Relaxed surfaces of Cu3Ir2 (R-3m)

Miller indices refer to the conventional cell with roughly a = 2.6 Å, c = 31.3 Å. A slab's termination, or an adsorbate's site, needn't be the most stable one. Unless it was free, the lattice is the bulk crystal's, which may come from another functional.

A (0001) slab (Cu3Ir2), relaxed in RPBE with the first atom held:
5
Lattice="2.7028 0 0 -1.3514 2.3407 0 0 0 22.9749" pbc="T T F"
Ir 0 1.56 11.405
Cu 0 0 7.21
Cu 1.351 0.78 9.223
Ir 0 0 13.619
Cu 1.351 0.78 15.787

A (0001) slab with O added as an adsorbate (Cu21Ir14O), relaxed in RPBE with the first 14 atoms held:
36
Lattice="-1.3514 7.0221 0 -6.757 2.3407 0 0 0 22.9749" pbc="T T F"
Cu -1.351 0.78 5.938
Cu -5.406 3.121 5.938
Cu -2.703 3.121 5.938
Cu -6.757 5.462 5.938
Cu -4.054 5.462 5.938
Cu -1.351 5.462 5.938
Cu -5.406 7.802 5.938
Ir 0 0 8.106
Ir -4.054 2.341 8.106
Ir -1.351 2.341 8.106
Ir -5.406 4.681 8.106
Ir -2.703 4.681 8.106
Ir -6.757 7.022 8.106
Ir -4.054 7.022 8.106
Ir -2.704 1.561 10.319
Ir -6.755 3.9 10.324
Ir -4.056 3.905 10.324
Ir -1.353 3.901 10.313
Ir -5.41 6.24 10.324
Ir -2.704 6.243 10.313
Ir -6.758 8.583 10.313
Cu -1.354 0.784 12.5
Cu -5.379 3.104 12.509
Cu -2.707 3.118 12.5
Cu -6.788 5.446 12.509
Cu -4.055 5.496 12.509
Cu -1.353 5.462 12.483
Cu -5.403 7.802 12.5
Cu -5.407 4.682 14.48
Cu -2.713 4.735 14.48
Cu -6.8 6.989 14.479
Cu -8.061 9.344 14.48
Cu -4.122 2.38 14.612
Cu -1.287 2.38 14.612
Cu -4.056 6.946 14.612
O -2.705 1.561 15.59

A (0001) slab with O added as an adsorbate (Cu21Ir14O), relaxed in RPBE with the first 21 atoms held:
36
Lattice="-1.3514 7.0221 0 -6.757 2.3407 0 0 0 22.9749" pbc="T T F"
Cu 0 0 5.96
Cu -4.054 2.341 5.96
Cu -1.351 2.341 5.96
Cu -5.406 4.681 5.96
Cu -2.703 4.681 5.96
Cu -6.757 7.022 5.96
Cu -4.054 7.022 5.96
Cu -1.351 0.78 7.973
Cu -5.406 3.121 7.973
Cu -2.703 3.121 7.973
Cu -6.757 5.462 7.973
Cu -4.054 5.462 7.973
Cu -1.351 5.462 7.973
Cu -5.406 7.802 7.973
Ir -2.703 1.56 10.155
Ir -6.757 3.901 10.155
Ir -4.054 3.901 10.155
Ir -1.351 3.901 10.155
Ir -5.406 6.242 10.155
Ir -2.703 6.242 10.155
Ir -6.757 8.583 10.155
Ir -6.755 2.341 12.343
Ir -1.352 2.339 12.343
Ir -5.407 4.683 12.343
Ir -4.072 2.346 12.394
Ir -2.703 4.682 12.367
Ir -6.753 7.005 12.394
Ir -4.041 7.035 12.394
Cu -2.734 3.143 14.51
Cu -1.355 5.424 14.51
Cu -4.02 5.479 14.51
Cu -5.406 7.803 14.534
Cu -1.39 0.765 14.579
Cu -5.373 3.095 14.579
Cu -6.751 5.503 14.579
O -6.757 3.902 15.639

A (0001) slab with O added as an adsorbate (Cu21Ir14O), relaxed in RPBE with the first 14 atoms held:
36
Lattice="-1.3514 7.0221 0 -6.757 2.3407 0 0 0 22.9749" pbc="T T F"
Cu -1.351 0.78 5.938
Cu -5.406 3.121 5.938
Cu -2.703 3.121 5.938
Cu -6.757 5.462 5.938
Cu -4.054 5.462 5.938
Cu -1.351 5.462 5.938
Cu -5.406 7.802 5.938
Ir 0 0 8.106
Ir -4.054 2.341 8.106
Ir -1.351 2.341 8.106
Ir -5.406 4.681 8.106
Ir -2.703 4.681 8.106
Ir -6.757 7.022 8.106
Ir -4.054 7.022 8.106
Ir -2.703 1.563 10.32
Ir -6.755 3.901 10.32
Ir -4.054 3.901 10.325
Ir -1.35 3.904 10.314
Ir -5.409 6.242 10.314
Ir -2.705 6.24 10.32
Ir -6.755 8.58 10.314
Cu -1.351 0.78 12.494
Cu -5.418 3.1 12.5
Cu -2.678 3.121 12.5
Cu -6.782 5.454 12.501
Cu -4.066 5.483 12.5
Cu -1.345 5.487 12.501
Cu -5.387 7.784 12.501
Cu -4.112 2.36 14.481
Cu -2.691 4.622 14.481
Cu -5.36 4.721 14.481
Cu -6.757 7.022 14.48
Cu -1.354 2.397 14.623
Cu -4.102 6.992 14.623
Cu -8.058 9.337 14.623
O -1.351 0.78 15.646

A (0001) slab with CO added as an adsorbate (CCu21Ir14O), relaxed in RPBE with the first 21 atoms held:
37
Lattice="-1.3514 7.0221 0 -6.757 2.3407 0 0 0 22.9749" pbc="T T F"
Cu 0 0 5.96
Cu -4.054 2.341 5.96
Cu -1.351 2.341 5.96
Cu -5.406 4.681 5.96
Cu -2.703 4.681 5.96
Cu -6.757 7.022 5.96
Cu -4.054 7.022 5.96
Cu -1.351 0.78 7.973
Cu -5.406 3.121 7.973
Cu -2.703 3.121 7.973
Cu -6.757 5.462 7.973
Cu -4.054 5.462 7.973
Cu -1.351 5.462 7.973
Cu -5.406 7.802 7.973
Ir -2.703 1.56 10.155
Ir -6.757 3.901 10.155
Ir -4.054 3.901 10.155
Ir -1.351 3.901 10.155
Ir -5.406 6.242 10.155
Ir -2.703 6.242 10.155
Ir -6.757 8.583 10.155
Ir -6.751 2.343 12.382
Ir -4.059 2.345 12.382
Ir -1.347 2.337 12.361
Ir -5.407 4.675 12.382
Ir -2.708 4.679 12.361
Ir -6.756 7.028 12.361
Ir -4.054 7.022 12.351
Cu -1.386 0.781 14.52
Cu -2.669 3.119 14.52
Cu -1.37 5.433 14.52
Cu -6.773 5.491 14.52
Cu -4.037 5.491 14.52
Cu -5.389 7.772 14.52
Cu -5.406 3.121 14.602
C -5.404 3.116 16.445
O -5.402 3.112 17.599

A (0001) slab with CO added as an adsorbate (CCu21Ir14O), relaxed in RPBE with the first 21 atoms held:
37
Lattice="-1.3514 7.0221 0 -6.757 2.3407 0 0 0 22.9749" pbc="T T F"
Cu 0 0 5.96
Cu -4.054 2.341 5.96
Cu -1.351 2.341 5.96
Cu -5.406 4.681 5.96
Cu -2.703 4.681 5.96
Cu -6.757 7.022 5.96
Cu -4.054 7.022 5.96
Cu -1.351 0.78 7.973
Cu -5.406 3.121 7.973
Cu -2.703 3.121 7.973
Cu -6.757 5.462 7.973
Cu -4.054 5.462 7.973
Cu -1.351 5.462 7.973
Cu -5.406 7.802 7.973
Ir -2.703 1.56 10.155
Ir -6.757 3.901 10.155
Ir -4.054 3.901 10.155
Ir -1.351 3.901 10.155
Ir -5.406 6.242 10.155
Ir -2.703 6.242 10.155
Ir -6.757 8.583 10.155
Ir -0.008 0.004 12.383
Ir -4.051 2.338 12.355
Ir -1.355 2.34 12.355
Ir -5.405 4.682 12.367
Ir -2.701 4.673 12.383
Ir -6.749 7.028 12.383
Ir -4.053 7.026 12.355
Cu -5.424 3.127 14.52
Cu -4.05 5.443 14.52
Cu -6.742 5.476 14.52
Cu -1.351 5.463 14.54
Cu -1.375 0.796 14.583
Cu -2.703 3.094 14.582
Cu -5.381 7.817 14.583
C -2.702 1.557 15.98
O -2.703 1.562 17.161

A (0001) slab with CO added as an adsorbate (CCu21Ir14O), relaxed in RPBE with the first 21 atoms held:
37
Lattice="-1.3514 7.0221 0 -6.757 2.3407 0 0 0 22.9749" pbc="T T F"
Cu 0 0 5.96
Cu -4.054 2.341 5.96
Cu -1.351 2.341 5.96
Cu -5.406 4.681 5.96
Cu -2.703 4.681 5.96
Cu -6.757 7.022 5.96
Cu -4.054 7.022 5.96
Cu -1.351 0.78 7.973
Cu -5.406 3.121 7.973
Cu -2.703 3.121 7.973
Cu -6.757 5.462 7.973
Cu -4.054 5.462 7.973
Cu -1.351 5.462 7.973
Cu -5.406 7.802 7.973
Ir -2.703 1.56 10.155
Ir -6.757 3.901 10.155
Ir -4.054 3.901 10.155
Ir -1.351 3.901 10.155
Ir -5.406 6.242 10.155
Ir -2.703 6.242 10.155
Ir -6.757 8.583 10.155
Ir 0 0 12.314
Ir -4.062 2.344 12.38
Ir -1.351 2.332 12.38
Ir -5.413 4.675 12.378
Ir -2.696 4.686 12.38
Ir -6.758 7.031 12.378
Ir -4.045 7.019 12.378
Cu -2.703 3.121 14.536
Cu -4.078 5.439 14.53
Cu -6.765 5.494 14.53
Cu -5.374 7.793 14.53
Cu -1.321 0.765 14.574
Cu -5.434 3.102 14.574
Cu -1.354 5.495 14.574
C 0 0 15.985
O 0 0 17.165
